Relaxed structures: Fm-3m ScS(100) on Pm-3m ScPt3(100)

5 cells of ScS(100) on 4 of ScPt3(100), with [031] along [010]; the film is strained by −3.4% and −3.4% in the plane and +0.9% along its normal. The learned potential PET-MAD placed the film on the substrate, for up to three pairs of terminations. DFT then relaxed up to 6 Å on each side of the interface, with the rest of the substrate held and the rest of the film rigid, and the same atoms of each slab alone.

The interface (36 Pt, 25 S and 37 Sc atoms), relaxed in r2SCAN+rVV10:
98
Lattice="7.9469 0 0 0 7.9469 0 0 0 38.4" pbc="T T F"
Sc 0 3.972 7.395
Sc 3.974 3.972 7.395
Sc 0 7.946 7.395
Sc 3.974 7.946 7.395
Pt 1.984 1.986 7.471
Pt 5.957 1.986 7.471
Pt 1.984 5.959 7.471
Pt 5.957 5.959 7.471
Pt 1.986 0.001 9.416
Pt 5.96 0.001 9.416
Pt 0.001 1.986 9.416
Pt 3.974 1.986 9.416
Pt 1.986 3.974 9.416
Pt 5.96 3.974 9.416
Pt 0.001 5.959 9.416
Pt 3.974 5.959 9.416
Pt 1.987 1.988 11.413
Pt 5.96 1.988 11.413
Sc 3.971 3.972 11.412
Sc 7.945 3.972 11.412
Pt 1.987 5.961 11.413
Pt 5.96 5.961 11.413
Sc 3.971 7.945 11.412
Sc 7.945 7.945 11.412
Pt 1.995 0.004 13.4
Pt 0.008 1.98 13.398
Pt 3.977 1.978 13.4
Pt 1.993 3.984 13.399
Pt 5.952 3.966 13.398
Pt 3.969 5.97 13.4
Pt 7.937 5.968 13.398
Pt 5.95 7.943 13.399
Sc 7.943 3.975 15.308
Pt 2.015 1.975 15.389
Pt 5.946 1.957 15.392
Sc 3.973 3.978 15.368
Pt 1.998 5.99 15.393
Pt 5.929 5.974 15.396
Sc 7.944 7.945 15.368
Sc 3.976 0.001 15.471
Pt 0.03 2.021 17.282
Pt 5.994 3.942 17.289
Pt 1.952 4.004 17.283
Pt 7.915 5.927 17.291
Pt 1.968 0.003 17.426
Pt 5.982 0.007 17.439
Pt 3.97 2.013 17.427
Pt 3.975 5.946 17.438
Sc 3.972 0.037 19.297
Sc 7.074 1.667 19.565
Sc 2.369 3.145 19.57
Sc 5.604 4.901 19.551
Sc 0.883 6.379 19.559
S 1.568 0.824 20.397
S 4.755 2.458 20.393
S 0.01 4.021 20.415
S 3.208 5.584 20.393
S 6.389 7.224 20.39
S 3.979 0.054 23.001
Sc 1.597 0.846 22.997
S 7.158 1.643 22.995
Sc 4.771 2.436 22.996
S 2.39 3.233 22.995
Sc 0.006 4.027 22.994
S 5.569 4.822 22.994
Sc 3.187 5.619 22.997
S 0.8 6.411 22.994
Sc 6.361 7.208 22.996
Sc 3.979 0.053 25.65
S 1.595 0.848 25.65
Sc 7.158 1.642 25.65
S 4.774 2.437 25.65
Sc 2.39 3.232 25.65
S 0.006 4.026 25.65
Sc 5.568 4.821 25.65
S 3.184 5.616 25.65
Sc 0.8 6.411 25.65
S 6.363 7.205 25.65
S 3.977 0.046 28.201
S 7.156 1.636 28.201
S 2.388 3.225 28.201
S 5.567 4.814 28.201
S 0.799 6.404 28.201
Sc 1.595 0.841 28.328
Sc 4.774 2.43 28.328
Sc 0.006 4.02 28.328
Sc 3.184 5.609 28.328
Sc 6.363 7.198 28.328
Sc 3.979 0.047 30.67
Sc 7.157 1.637 30.67
Sc 2.389 3.226 30.67
Sc 5.568 4.815 30.67
Sc 0.8 6.405 30.67
S 1.594 0.842 31.052
S 4.773 2.431 31.052
S 0.005 4.02 31.052
S 3.183 5.61 31.052
S 6.362 7.199 31.052

The strained slab of Fm-3m ScS(100) alone (25 S and 25 Sc atoms), relaxed in r2SCAN+rVV10:
50
Lattice="7.9469 0 0 0 7.9469 0 0 0 24" pbc="T T F"
S 1.595 0.844 6.594
S 4.773 2.434 6.592
S 0.006 4.024 6.595
S 3.183 5.614 6.596
S 6.363 7.203 6.593
Sc 3.979 0.051 6.975
Sc 7.157 1.64 6.975
Sc 2.39 3.229 6.976
Sc 5.568 4.819 6.976
Sc 0.8 6.408 6.975
Sc 1.596 0.846 9.312
Sc 4.776 2.435 9.309
Sc 0.007 4.024 9.312
Sc 3.187 5.614 9.312
Sc 6.364 7.203 9.312
S 3.979 0.052 9.449
S 2.39 3.23 9.45
S 5.569 4.819 9.45
S 0.8 6.408 9.45
S 7.158 1.641 9.45
Sc 3.98 0.059 12.007
S 1.596 0.854 12.007
Sc 7.159 1.649 12.007
S 4.775 2.443 12.007
Sc 2.391 3.238 12.007
S 0.007 4.033 12.007
Sc 5.57 4.827 12.007
S 3.186 5.622 12.007
Sc 0.802 6.417 12.007
S 6.364 7.211 12.007
S 3.979 0.052 14.558
S 7.157 1.642 14.558
S 2.389 3.231 14.558
S 5.568 4.821 14.558
S 0.8 6.41 14.558
Sc 1.596 0.847 14.684
Sc 4.775 2.436 14.684
Sc 0.007 4.026 14.684
Sc 3.186 5.615 14.684
Sc 6.364 7.204 14.684
Sc 3.98 0.053 17.027
Sc 7.159 1.643 17.027
Sc 2.391 3.232 17.027
Sc 5.569 4.821 17.027
Sc 0.801 6.411 17.027
S 1.595 0.848 17.408
S 4.774 2.437 17.408
S 0.006 4.026 17.408
S 3.185 5.616 17.408
S 6.363 7.205 17.408

The interface (36 Pt, 25 S and 37 Sc atoms), relaxed in r2SCAN+rVV10:
98
Lattice="7.9469 0 0 0 7.9469 0 0 0 36" pbc="T T F"
Pt 0 1.985 6.503
Pt 3.973 1.985 6.503
Pt 1.986 3.972 6.503
Pt 5.959 3.972 6.503
Pt 0 5.959 6.503
Pt 3.973 5.959 6.503
Pt 1.986 7.945 6.503
Pt 5.959 7.945 6.503
Sc 0.002 0 8.357
Sc 3.975 0 8.357
Pt 1.986 1.986 8.419
Pt 5.96 1.986 8.419
Sc 0.002 3.973 8.357
Sc 3.975 3.973 8.357
Pt 1.986 5.96 8.419
Pt 5.96 5.96 8.419
Pt 0 1.986 10.382
Pt 3.973 1.986 10.382
Pt 1.986 3.972 10.382
Pt 5.96 3.972 10.382
Pt 0 5.959 10.382
Pt 3.973 5.959 10.382
Pt 1.986 7.946 10.382
Pt 5.96 7.946 10.382
Sc 0.018 0.004 12.341
Pt 5.945 1.986 12.344
Sc 0.017 3.977 12.339
Sc 3.956 3.967 12.339
Pt 5.975 5.959 12.344
Sc 3.955 7.941 12.341
Pt 1.984 1.992 12.363
Pt 1.989 5.952 12.363
Pt 0.031 2.014 14.333
Pt 5.96 3.972 14.276
Pt 3.942 5.931 14.333
Pt 5.96 7.946 14.276
Pt 3.937 1.978 14.361
Pt 1.987 3.972 14.419
Pt 0.036 5.967 14.361
Pt 1.987 7.946 14.403
Sc 7.879 0.072 16.181
Sc 4.042 7.872 16.182
Pt 6.003 1.987 16.254
Sc 4.081 3.903 16.278
Sc 7.839 4.041 16.279
Pt 5.918 5.957 16.255
Pt 2.064 2.028 16.48
Pt 1.909 5.917 16.48
S 1.156 1.495 18.672
S 2.817 6.447 18.673
Sc 6.675 2.299 18.788
Sc 5.245 5.643 18.789
Sc 1.987 3.971 18.87
S 4.371 3.299 19.007
S 7.55 4.643 19.007
Sc 3.602 0.929 19.068
Sc 0.371 7.012 19.067
S 5.96 7.944 19.118
Sc 1.19 1.573 21.441
Sc 2.783 6.369 21.445
S 1.986 3.971 21.534
S 3.566 0.797 21.598
S 6.758 2.381 21.56
Sc 4.362 3.182 21.572
Sc 7.558 4.761 21.573
S 5.162 5.561 21.56
S 0.406 7.145 21.597
Sc 5.96 7.944 21.609
Sc 3.576 0.793 24.201
S 1.192 1.587 24.201
Sc 6.755 2.382 24.201
S 4.37 3.177 24.201
Sc 1.986 3.971 24.201
S 7.549 4.766 24.201
Sc 5.165 5.561 24.201
S 2.781 6.355 24.201
Sc 0.397 7.15 24.201
S 5.96 7.945 24.201
S 3.574 0.786 26.752
S 6.753 2.375 26.752
S 1.985 3.965 26.752
S 5.164 5.554 26.752
S 0.395 7.143 26.752
Sc 1.192 1.58 26.879
Sc 4.37 3.17 26.879
Sc 7.549 4.759 26.879
Sc 2.781 6.349 26.879
Sc 5.96 7.938 26.879
Sc 3.575 0.787 29.221
Sc 6.754 2.376 29.221
Sc 1.986 3.966 29.221
Sc 5.165 5.555 29.221
Sc 0.397 7.144 29.221
S 1.191 1.581 29.603
S 4.369 3.17 29.603
S 7.548 4.76 29.603
S 2.78 6.349 29.603
S 5.959 7.939 29.603
